Relaxed structures: P63/mmc Ti2AlC(0001) on P3121 Te(10-10)

20 cells of Ti2AlC(0001) on 6 of Te(10-10), with [10-10] along [2-42-3]; the film is strained by +2.9% and −4.0% in the plane and +0.5% along its normal. The learned potential PET-MAD placed the film on the substrate, for up to three pairs of terminations. DFT then relaxed up to 6 Å on each side of the interface, with the rest of the substrate held and the rest of the film rigid, and the same atoms of each slab alone.

The interface (40 Al, 40 C, 108 Te and 80 Ti atoms), relaxed in r2SCAN+rVV10:
268
Lattice="8.9331 5.9503 0 -8.9331 11.9007 0 0 0 50.4" pbc="T T F"
Te -1.718 5.838 7.576
Te 2.749 5.838 7.576
Te 7.215 5.838 7.576
Te -6.184 11.788 7.576
Te -1.718 11.788 7.576
Te 2.749 11.788 7.576
Te 1.069 1.902 8.489
Te -3.398 7.852 8.489
Te 1.069 7.852 8.489
Te 5.535 7.852 8.489
Te -3.398 13.802 8.489
Te 1.069 13.802 8.489
Te -1.65 3.876 9.601
Te 2.817 3.876 9.601
Te -6.116 9.827 9.601
Te -1.65 9.827 9.601
Te 2.817 9.826 9.601
Te -1.65 15.777 9.601
Te -3.894 5.936 11.496
Te 0.573 5.936 11.496
Te 5.039 5.936 11.496
Te -8.361 11.886 11.496
Te -3.894 11.886 11.496
Te 0.573 11.886 11.496
Te -1.185 1.983 12.51
Te -5.651 7.934 12.51
Te -1.185 7.934 12.51
Te 3.282 7.934 12.51
Te -5.651 13.884 12.51
Te -1.185 13.884 12.51
Te 0.592 3.967 13.536
Te 5.059 3.967 13.536
Te -3.874 9.917 13.536
Te 0.592 9.917 13.536
Te 5.059 9.917 13.536
Te 0.592 15.868 13.536
Te -1.641 5.95 15.352
Te 2.826 5.95 15.352
Te 7.292 5.95 15.352
Te -6.107 11.901 15.352
Te -1.641 11.901 15.352
Te 2.826 11.901 15.352
Te 1.048 1.983 16.378
Te -3.418 7.934 16.378
Te 1.048 7.934 16.378
Te 5.515 7.934 16.378
Te -3.418 13.884 16.378
Te 1.048 13.884 16.378
Te -1.641 3.967 17.404
Te 2.826 3.967 17.404
Te -6.107 9.917 17.404
Te -1.641 9.917 17.404
Te 2.826 9.917 17.404
Te -1.641 15.868 17.404
Te -3.874 5.95 19.22
Te 0.592 5.95 19.22
Te 5.059 5.95 19.22
Te -8.341 11.901 19.22
Te -3.874 11.901 19.22
Te 0.592 11.901 19.22
Te -1.185 1.983 20.246
Te -5.651 7.934 20.246
Te -1.185 7.934 20.246
Te 3.282 7.934 20.246
Te -5.651 13.884 20.246
Te -1.185 13.884 20.246
Te 0.592 3.967 21.272
Te 5.059 3.967 21.272
Te -3.874 9.917 21.272
Te 0.592 9.917 21.272
Te 5.059 9.917 21.272
Te 0.592 15.868 21.272
Te -1.641 5.95 23.088
Te 2.826 5.95 23.088
Te 7.292 5.95 23.088
Te -6.107 11.901 23.088
Te -1.641 11.901 23.088
Te 2.826 11.901 23.088
Te 1.048 1.983 24.114
Te -3.418 7.934 24.114
Te 1.048 7.934 24.114
Te 5.515 7.934 24.114
Te -3.418 13.884 24.114
Te 1.048 13.884 24.114
Te -1.204 4.472 25.315
Te 3.281 4.479 25.329
Te -5.642 10.451 25.34
Te 3.275 10.451 25.341
Te -1.185 16.389 25.334
Te -1.177 10.484 25.361
Te 0.288 0.787 26.421
Te -4.107 6.728 26.407
Te 0.314 6.718 26.399
Te 4.773 6.715 26.414
Te -4.125 12.696 26.428
Te 0.354 12.739 26.435
Te 1.205 2.881 29.314
Te 4.845 3.312 29.325
Te 2.565 6.112 29.324
Te -2.014 7.987 29.347
Te 3.17 13.22 29.331
Te -1.791 4.618 29.389
Te 7.349 5.744 29.385
Te 4.22 8.99 29.365
Te 0.893 9.788 29.363
Te -7.35 10.406 29.373
Te -4.013 10.915 29.369
Te -1.028 12.731 29.382
Ti 2.907 4.225 31.394
Ti 4.226 6.959 31.449
Ti -3.8 8.704 31.399
Ti 1.533 1.552 31.542
Ti -0.221 3.947 31.521
Ti 6.015 4.553 31.512
Ti -2.007 6.328 31.525
Ti 1.103 6.645 31.504
Ti -0.673 9.021 31.515
Ti 2.46 9.327 31.53
Ti -5.632 11.084 31.527
Ti -2.447 11.411 31.52
Ti 0.645 11.681 31.477
Ti 3.783 11.957 31.548
Ti -4.228 13.736 31.508
Ti 1.977 14.393 31.483
Ti 7.367 7.253 31.563
Ti 5.593 9.632 31.56
Ti -1.138 14.095 31.581
Ti 0.169 16.779 31.552
C 3.047 2.537 32.598
C 1.275 4.942 32.599
C 4.37 5.234 32.583
C -3.668 7.021 32.607
C 2.598 7.609 32.623
C 5.714 7.921 32.647
C -5.459 9.39 32.596
C -2.33 9.694 32.621
C 2.152 12.675 32.644
C -0.06 2.266 32.681
C -1.846 4.647 32.72
C 7.482 5.566 32.725
C -0.538 7.329 32.651
C 0.813 10.007 32.686
C 3.945 10.277 32.711
C -7.255 11.76 32.704
C -4.093 12.047 32.681
C -0.967 12.396 32.702
C -2.796 14.752 32.671
C 0.353 15.068 32.66
Ti 0.058 0.57 33.85
Ti -1.708 2.942 33.84
Ti 1.431 3.258 33.803
Ti 4.508 3.546 33.791
Ti -3.501 5.339 33.829
Ti -0.361 5.629 33.812
Ti 2.758 5.902 33.774
Ti 5.839 6.218 33.811
Ti -5.294 7.712 33.793
Ti -2.183 8.006 33.796
Ti 0.962 8.299 33.811
Ti 4.077 8.577 33.82
Ti -7.085 10.067 33.823
Ti -3.962 10.349 33.791
Ti -0.835 10.676 33.815
Ti 2.292 10.987 33.82
Ti -5.74 12.751 33.806
Ti -2.623 13.057 33.832
Ti 0.526 13.358 33.814
Ti -1.296 15.744 33.835
Al 1.552 1.492 36.079
Al -0.235 3.872 36.079
Al 2.892 4.169 36.079
Al 6.018 4.467 36.079
Al -2.022 6.252 36.079
Al 1.105 6.55 36.079
Al 4.232 6.847 36.079
Al 7.358 7.145 36.079
Al -3.808 8.632 36.079
Al -0.682 8.93 36.079
Al 2.445 9.227 36.079
Al 5.572 9.525 36.079
Al -5.595 11.012 36.079
Al -2.468 11.31 36.079
Al 0.658 11.607 36.079
Al 3.785 11.905 36.079
Al -4.255 13.69 36.079
Al -1.128 13.988 36.079
Al 1.998 14.285 36.079
Al 0.212 16.665 36.079
Ti 0.063 0.523 38.337
Ti -1.723 2.903 38.337
Ti 1.403 3.201 38.337
Ti 4.53 3.498 38.337
Ti -3.51 5.283 38.337
Ti -0.383 5.581 38.337
Ti 2.743 5.878 38.337
Ti 5.87 6.176 38.337
Ti -5.297 7.664 38.337
Ti -2.17 7.961 38.337
Ti 0.957 8.259 38.337
Ti 4.083 8.556 38.337
Ti -7.083 10.044 38.337
Ti -3.957 10.341 38.337
Ti -0.83 10.639 38.337
Ti 2.296 10.936 38.337
Ti -5.743 12.721 38.337
Ti -2.617 13.019 38.337
Ti 0.51 13.316 38.337
Ti -1.277 15.697 38.337
C -0.087 2.221 39.487
C 3.039 2.518 39.487
C -1.874 4.601 39.487
C 1.253 4.899 39.487
C 4.379 5.196 39.487
C 7.506 5.494 39.487
C -3.661 6.981 39.487
C -0.534 7.279 39.487
C 2.593 7.576 39.487
C 5.719 7.874 39.487
C -5.447 9.361 39.487
C -2.321 9.659 39.487
C 0.806 9.956 39.487
C 3.933 10.254 39.487
C -7.234 11.742 39.487
C -4.107 12.039 39.487
C -0.981 12.337 39.487
C 2.146 12.634 39.487
C -2.767 14.717 39.487
C 0.359 15.014 39.487
Ti 1.551 1.537 40.651
Ti -0.236 3.918 40.651
Ti 2.891 4.215 40.651
Ti 6.017 4.513 40.651
Ti -2.022 6.298 40.651
Ti 1.104 6.595 40.651
Ti 4.231 6.893 40.651
Ti 7.357 7.19 40.651
Ti -3.809 8.678 40.651
Ti -0.682 8.975 40.651
Ti 2.444 9.273 40.651
Ti 5.571 9.57 40.651
Ti -5.596 11.058 40.651
Ti -2.469 11.355 40.651
Ti 0.657 11.653 40.651
Ti 3.784 11.95 40.651
Ti -4.256 13.736 40.651
Ti -1.129 14.033 40.651
Ti 1.998 14.331 40.651
Ti 0.211 16.711 40.651
Al 0.056 0.584 42.891
Al -1.73 2.964 42.891
Al 1.396 3.262 42.891
Al 4.523 3.559 42.891
Al -3.517 5.344 42.891
Al -0.39 5.642 42.891
Al 2.736 5.939 42.891
Al 5.863 6.237 42.891
Al -5.304 7.725 42.891
Al -2.177 8.022 42.891
Al 0.949 8.32 42.891
Al 4.076 8.617 42.891
Al -7.09 10.105 42.891
Al -3.964 10.402 42.891
Al -0.837 10.7 42.891
Al 2.289 10.997 42.891
Al -5.75 12.782 42.891
Al -2.624 13.08 42.891
Al 0.503 13.377 42.891
Al -1.284 15.758 42.891

The strained slab of P63/mmc Ti2AlC(0001) alone (40 Al, 40 C and 80 Ti atoms), relaxed in r2SCAN+rVV10:
160
Lattice="8.9331 5.9503 0 -8.9331 11.9007 0 0 0 25.6" pbc="T T F"
Ti 1.582 1.625 7.108
Ti -0.204 4.005 7.108
Ti 2.922 4.303 7.108
Ti 6.049 4.6 7.108
Ti -1.991 6.385 7.108
Ti 1.136 6.683 7.108
Ti 4.262 6.98 7.108
Ti 7.389 7.278 7.108
Ti -3.778 8.765 7.108
Ti -0.651 9.063 7.108
Ti 2.476 9.36 7.108
Ti 5.602 9.658 7.108
Ti -5.564 11.145 7.108
Ti -2.438 11.443 7.108
Ti 0.689 11.74 7.108
Ti 3.816 12.038 7.108
Ti -4.224 13.823 7.108
Ti -1.098 14.121 7.108
Ti 2.029 14.418 7.108
Ti 0.242 16.798 7.108
C -0.056 2.305 8.236
C 3.071 2.602 8.236
C -1.842 4.685 8.236
C 1.284 4.982 8.236
C 4.411 5.28 8.236
C 7.538 5.577 8.236
C -3.629 7.065 8.236
C -0.502 7.362 8.236
C 2.624 7.66 8.236
C 5.751 7.957 8.236
C -5.415 9.445 8.236
C -2.289 9.742 8.236
C 0.838 10.04 8.236
C 3.964 10.338 8.236
C -7.202 11.825 8.236
C -4.076 12.123 8.236
C -0.949 12.42 8.236
C 2.178 12.718 8.236
C -2.736 14.8 8.236
C 0.391 15.098 8.236
Ti 0.095 0.609 9.41
Ti -1.692 2.989 9.41
Ti 1.434 3.286 9.41
Ti 4.561 3.584 9.41
Ti -3.479 5.369 9.41
Ti -0.352 5.667 9.41
Ti 2.775 5.964 9.41
Ti 5.901 6.262 9.41
Ti -5.265 7.749 9.41
Ti -2.139 8.047 9.41
Ti 0.988 8.344 9.41
Ti 4.114 8.642 9.41
Ti -7.052 10.129 9.41
Ti -3.925 10.427 9.41
Ti -0.799 10.724 9.41
Ti 2.328 11.022 9.41
Ti -5.712 12.807 9.41
Ti -2.585 13.104 9.41
Ti 0.541 13.402 9.41
Ti -1.245 15.782 9.41
Al 1.581 1.54 11.682
Al -0.205 3.921 11.682
Al 2.921 4.218 11.682
Al 6.048 4.516 11.682
Al -1.992 6.301 11.682
Al 1.135 6.598 11.682
Al 4.261 6.896 11.682
Al 7.388 7.193 11.682
Al -3.779 8.681 11.682
Al -0.652 8.978 11.682
Al 2.475 9.276 11.682
Al 5.601 9.573 11.682
Al -5.565 11.061 11.682
Al -2.439 11.359 11.682
Al 0.688 11.656 11.682
Al 3.815 11.954 11.682
Al -4.225 13.739 11.682
Al -1.099 14.036 11.682
Al 2.028 14.334 11.682
Al 0.241 16.714 11.682
Ti 0.093 0.572 13.939
Ti -1.694 2.952 13.939
Ti 1.433 3.249 13.939
Ti 4.559 3.547 13.939
Ti -3.48 5.332 13.939
Ti -0.354 5.63 13.939
Ti 2.773 5.927 13.939
Ti 5.899 6.225 13.939
Ti -5.267 7.712 13.939
Ti -2.14 8.01 13.939
Ti 0.986 8.307 13.939
Ti 4.113 8.605 13.939
Ti -7.054 10.092 13.939
Ti -3.927 10.39 13.939
Ti -0.8 10.687 13.939
Ti 2.326 10.985 13.939
Ti -5.714 12.77 13.939
Ti -2.587 13.068 13.939
Ti 0.539 13.365 13.939
Ti -1.247 15.745 13.939
C -0.058 2.27 15.09
C 3.069 2.567 15.09
C -1.844 4.65 15.09
C 1.282 4.947 15.09
C 4.409 5.245 15.09
C 7.536 5.542 15.09
C -3.631 7.03 15.09
C -0.504 7.327 15.09
C 2.622 7.625 15.09
C 5.749 7.923 15.09
C -5.417 9.41 15.09
C -2.291 9.708 15.09
C 0.836 10.005 15.09
C 3.962 10.303 15.09
C -7.204 11.79 15.09
C -4.077 12.088 15.09
C -0.951 12.385 15.09
C 2.176 12.683 15.09
C -2.738 14.765 15.09
C 0.389 15.063 15.09
Ti 1.581 1.586 16.254
Ti -0.206 3.966 16.254
Ti 2.921 4.264 16.254
Ti 6.047 4.561 16.254
Ti -1.993 6.346 16.254
Ti 1.134 6.644 16.254
Ti 4.26 6.941 16.254
Ti 7.387 7.239 16.254
Ti -3.779 8.726 16.254
Ti -0.653 9.024 16.254
Ti 2.474 9.322 16.254
Ti 5.6 9.619 16.254
Ti -5.566 11.107 16.254
Ti -2.439 11.404 16.254
Ti 0.687 11.702 16.254
Ti 3.814 11.999 16.254
Ti -4.226 13.784 16.254
Ti -1.099 14.082 16.254
Ti 2.027 14.379 16.254
Ti 0.241 16.759 16.254
Al 0.086 0.633 18.494
Al -1.701 3.013 18.494
Al 1.426 3.311 18.494
Al 4.552 3.608 18.494
Al -3.487 5.393 18.494
Al -0.361 5.691 18.494
Al 2.766 5.988 18.494
Al 5.892 6.286 18.494
Al -5.274 7.773 18.494
Al -2.147 8.071 18.494
Al 0.979 8.368 18.494
Al 4.106 8.666 18.494
Al -7.061 10.153 18.494
Al -3.934 10.451 18.494
Al -0.807 10.748 18.494
Al 2.319 11.046 18.494
Al -5.721 12.831 18.494
Al -2.594 13.129 18.494
Al 0.532 13.426 18.494
Al -1.254 15.806 18.494
